Relaxed structures: Fm-3m Al(111) on Pnma SrCaGe(001)

6 cells of Al(111) on 1 of SrCaGe(001), with [1-21] along [010]; the film is strained by +1.1% and −4.1% in the plane and +1.5% along its normal. The learned potential PET-MAD placed the film on the substrate, for up to three pairs of terminations. DFT then relaxed up to 6 Å on each side of the interface, with the rest of the substrate held and the rest of the film rigid, and the same atoms of each slab alone.

The slab of Pnma SrCaGe(001) alone (10 Ca, 10 Ge and 10 Sr atoms), relaxed in r2SCAN+rVV10:
30
Lattice="4.9227 0 0 0 8.089 0 0 0 34.56" pbc="T T F"
Sr 3.694 3.718 6.557
Ge 1.229 1.967 7.391
Ca 1.225 7.097 7.373
Ca 3.692 1.132 8.857
Ge 3.687 6.144 8.993
Sr 1.23 3.943 9.79
Sr 1.232 7.968 11.061
Ge 3.692 2.159 11.747
Ca 3.692 5.239 12.038
Ca 1.231 2.85 13.391
Ge 1.231 5.931 13.681
Sr 3.692 0.174 14.346
Sr 3.692 4.219 15.64
Ge 1.231 1.886 16.305
Ca 1.231 6.894 16.596
Ca 3.692 1.195 17.949
Ge 3.692 6.203 18.239
Sr 1.231 3.87 18.904
Sr 1.231 7.915 20.198
Ge 3.692 2.159 20.863
Ca 3.692 5.239 21.153
Ca 1.231 2.85 22.506
Ge 1.231 5.931 22.797
Sr 3.696 0.121 23.479
Sr 3.685 4.15 24.761
Ge 1.218 1.95 25.555
Ca 1.224 6.951 25.689
Ca 3.682 0.995 27.167
Ge 3.681 6.124 27.163
Sr 1.221 4.377 28.003

The strained slab of Fm-3m Al(111) alone (36 Al atoms), relaxed in r2SCAN+rVV10:
36
Lattice="4.9227 0 0 0 8.089 0 0 0 25.6" pbc="T T F"
Al 3.627 0.674 6.89
Al 1.165 2.022 6.89
Al 3.627 3.37 6.89
Al 1.165 4.718 6.89
Al 3.627 6.066 6.89
Al 1.165 7.414 6.89
Al 0.33 0.677 9.293
Al 2.791 2.025 9.292
Al 0.33 3.373 9.293
Al 2.791 4.721 9.292
Al 0.33 6.07 9.293
Al 2.791 7.418 9.293
Al 1.985 0.678 11.634
Al 4.447 2.026 11.634
Al 1.985 3.375 11.634
Al 4.447 4.723 11.634
Al 1.985 6.071 11.634
Al 4.447 7.419 11.634
Al 3.626 0.678 13.965
Al 1.165 2.026 13.965
Al 3.626 3.375 13.965
Al 1.165 4.723 13.965
Al 3.626 6.071 13.965
Al 1.165 7.419 13.965
Al 0.311 0.673 16.29
Al 2.772 2.021 16.29
Al 0.311 3.369 16.29
Al 2.772 4.717 16.29
Al 0.311 6.065 16.29
Al 2.772 7.414 16.29
Al 1.927 0.665 18.634
Al 4.388 2.013 18.634
Al 1.927 3.361 18.634
Al 4.388 4.709 18.634
Al 1.927 6.058 18.634
Al 4.388 7.406 18.634
